Relaxed structures: RhAsP

Films of RhAsP were cut with (001), (010), (100) or (110) faces. Each has the bulk's composition, and bare surfaces. Indices refer to the conventional cell of the ordered crystal (P21/c). The in-plane lattice was held at the bulk's, and all atoms relaxed.

The (001) surface of RhAsP (P21/c), 11.0 Å film, relaxed in r2SCAN (VASP):
24
Lattice="5.9409 0 0 0 5.9481 0 0 0 22.5011" pbc="T T F"
As 4.275 2.247 6.656
P 1.38 0.781 6.855
Rh 5.227 0.026 7.053
Rh 2.094 2.873 7.402
P 5.865 3.78 7.414
As 2.931 5.209 7.591
As 5.436 0.75 9.316
P 2.584 2.219 9.488
Rh 0.412 3.044 9.644
Rh 3.202 0.063 10.109
P 1.032 5.181 10.245
As 4.095 3.706 10.483
As 0.609 2.242 12.018
P 3.672 0.767 12.256
Rh 1.502 5.885 12.392
Rh 4.292 2.904 12.857
P 2.12 3.729 13.014
As 5.209 5.198 13.185
As 1.773 0.739 14.91
P 4.78 2.168 15.087
Rh 2.61 3.075 15.099
Rh 5.417 5.923 15.448
P 3.324 5.167 15.646
As 0.429 3.701 15.845

The (001) surface of RhAsP (P21/c), 11.0 Å film, relaxed in PBEsol (Quantum ESPRESSO):
24
Lattice="5.9103 0 0 0 5.9244 0 0 0 22.5011" pbc="T T F"
As 4.232 2.222 6.693
P 1.352 0.79 6.887
Rh 5.185 0.021 7.05
Rh 2.065 2.865 7.429
P 5.836 3.78 7.417
As 2.912 5.178 7.644
As 5.389 0.761 9.318
P 2.559 2.194 9.506
Rh 0.397 3.034 9.636
Rh 3.176 0.058 10.125
P 1.02 5.152 10.238
As 4.073 3.699 10.501
As 0.607 2.226 12
P 3.66 0.772 12.264
Rh 1.504 5.867 12.376
Rh 4.283 2.89 12.865
P 2.12 3.73 12.995
As 5.2 5.164 13.183
As 1.768 0.746 14.857
P 4.754 2.145 15.084
Rh 2.615 3.06 15.072
Rh 5.405 5.904 15.452
P 3.328 5.135 15.614
As 0.447 3.702 15.808

The (010) surface of RhAsP (P21/c), 11.8 Å film, relaxed in r2SCAN (VASP):
24
Lattice="5.9968 0.0119 0 -2.3105 5.4732 0 0 0 23.4136" pbc="T T F"
As 0.022 1.926 6.497
P 2.103 4.563 6.495
Rh -0.003 4.296 7.346
Rh 3.788 1.13 7.412
As 3.657 3.597 7.936
P 1.521 0.899 7.981
P 4.562 0.892 9.453
As 0.648 3.612 9.513
Rh 0.736 1.201 10.174
Rh 2.942 4.29 10.277
As 3.021 1.884 10.933
P -0.879 4.621 10.975
P 2.12 4.627 12.438
As 0.023 1.878 12.481
Rh -0.056 4.284 13.137
Rh 3.734 1.207 13.239
As 3.647 3.618 13.901
P 1.563 0.887 13.961
P 4.52 0.905 15.433
As 0.658 3.591 15.478
Rh 0.789 1.124 16.002
Rh 2.995 4.302 16.068
As 3.021 1.932 16.916
P -0.896 4.557 16.919

The (010) surface of RhAsP (P21/c), 11.8 Å film, relaxed in PBEsol (Quantum ESPRESSO):
24
Lattice="5.9753 0.001 0 -2.3121 5.4393 0 0 0 23.4136" pbc="T T F"
As -0.005 1.92 6.513
P 2.089 4.533 6.502
Rh 3.759 1.115 7.42
Rh -0.011 4.275 7.352
P 1.506 0.893 8.001
As 3.648 3.567 7.957
P 4.547 0.873 9.45
As 0.654 3.58 9.512
Rh 0.729 1.185 10.184
Rh 2.936 4.253 10.284
As 3.003 1.86 10.945
P -0.875 4.587 10.991
P 2.113 4.588 12.423
As 0.015 1.86 12.468
Rh -0.051 4.253 13.13
Rh 3.717 1.185 13.23
As 3.642 3.581 13.902
P 1.56 0.872 13.964
P 4.493 0.893 15.412
As 0.661 3.567 15.456
Rh 0.771 1.114 15.993
Rh 2.977 4.275 16.062
As 2.982 1.921 16.901
P -0.899 4.533 16.911

The (100) surface of RhAsP (P21/c), 10.9 Å film, relaxed in r2SCAN (VASP):
24
Lattice="5.9481 0 0 0 5.9968 0 0 0 22.139" pbc="T T F"
As 3.663 2.425 6.5
As 5.259 5.423 6.5
Rh 2.971 0.22 7.194
Rh 0.003 3.219 7.194
P 0.764 0.978 7.402
P 2.21 3.976 7.402
P 3.738 0.846 9.198
P 5.184 3.844 9.198
Rh 5.896 1.642 9.527
Rh 3.026 4.641 9.527
As 2.249 2.344 10.204
As 0.725 5.343 10.204
As 5.223 1.621 11.935
As 3.699 4.62 11.935
Rh 2.922 2.324 12.612
Rh 0.052 5.322 12.612
P 2.21 0.122 12.941
P 0.764 3.12 12.941
P 3.738 2.988 14.737
P 5.184 5.986 14.737
Rh 2.977 0.747 14.945
Rh 5.945 3.745 14.945
As 0.689 1.541 15.639
As 2.285 4.539 15.639

The (100) surface of RhAsP (P21/c), 10.9 Å film, relaxed in PBEsol (Quantum ESPRESSO):
24
Lattice="5.9244 0 0 0 5.9753 0 0 0 22.139" pbc="T T F"
As 3.672 2.388 6.571
As 5.214 5.375 6.571
Rh 2.956 0.194 7.215
Rh 0.007 3.181 7.215
P 0.78 0.974 7.418
P 2.182 3.962 7.418
P 3.738 0.84 9.214
P 5.148 3.828 9.214
Rh 5.875 1.638 9.532
Rh 3.011 4.626 9.532
As 2.233 2.344 10.212
As 0.73 5.332 10.212
As 5.195 1.607 11.927
As 3.692 4.595 11.927
Rh 2.913 2.313 12.607
Rh 0.049 5.301 12.607
P 2.186 0.124 12.925
P 0.776 3.111 12.925
P 3.742 2.977 14.721
P 5.144 5.965 14.721
Rh 2.969 0.77 14.924
Rh 5.918 3.758 14.924
As 0.71 1.564 15.568
As 2.252 4.551 15.568

The (110) surface of RhAsP (P21/c), 8.0 Å film, relaxed in r2SCAN (VASP):
24
Lattice="5.9968 0.0081 0 -2.3105 8.0831 0 0 0 20.7257" pbc="T T F"
As -0.059 3.803 6.452
As 0.514 6.229 7.179
Rh 2.848 7.218 7.492
P -1.053 7.943 7.48
Rh 3.903 3.1 7.624
P 1.63 3.458 8.125
P 4.449 1.037 8.408
Rh 2.201 1.321 9.054
P 4.595 4.478 9.191
Rh 0.784 5.202 9.522
As 3.046 6.199 9.622
As -0.038 1.41 10.187
As 0.05 7.365 10.539
As 2.963 2.584 11.103
Rh -0.772 3.573 11.204
P 1.414 4.306 11.535
Rh 3.808 7.462 11.672
P 1.56 7.747 12.318
P 4.379 5.325 12.601
Rh 2.105 5.684 13.101
P 1.065 0.832 13.246
Rh 3.161 1.566 13.234
As -0.502 2.546 13.547
As 0.07 4.973 14.274

The (110) surface of RhAsP (P21/c), 8.0 Å film, relaxed in PBEsol (Quantum ESPRESSO):
24
Lattice="5.9753 0.0007 0 -2.3121 8.0426 0 0 0 20.7257" pbc="T T F"
As -0.109 3.764 6.457
As 0.48 6.171 7.196
Rh 2.787 7.133 7.52
P -1.107 7.884 7.523
Rh 3.848 3.064 7.634
P 1.592 3.437 8.136
P 4.405 1.005 8.404
Rh 2.172 1.31 9.043
P 4.568 4.436 9.184
Rh 0.76 5.173 9.526
As 3.023 6.157 9.666
As -0.045 1.4 10.193
As 0.046 7.328 10.533
As 2.953 2.572 11.06
Rh -0.759 3.555 11.2
P 1.408 4.293 11.542
Rh 3.804 7.419 11.683
P 1.571 7.724 12.321
P 4.384 5.292 12.59
Rh 2.128 5.665 13.092
P 1.108 0.844 13.203
Rh 3.189 1.596 13.205
As -0.479 2.557 13.529
As 0.11 4.964 14.268
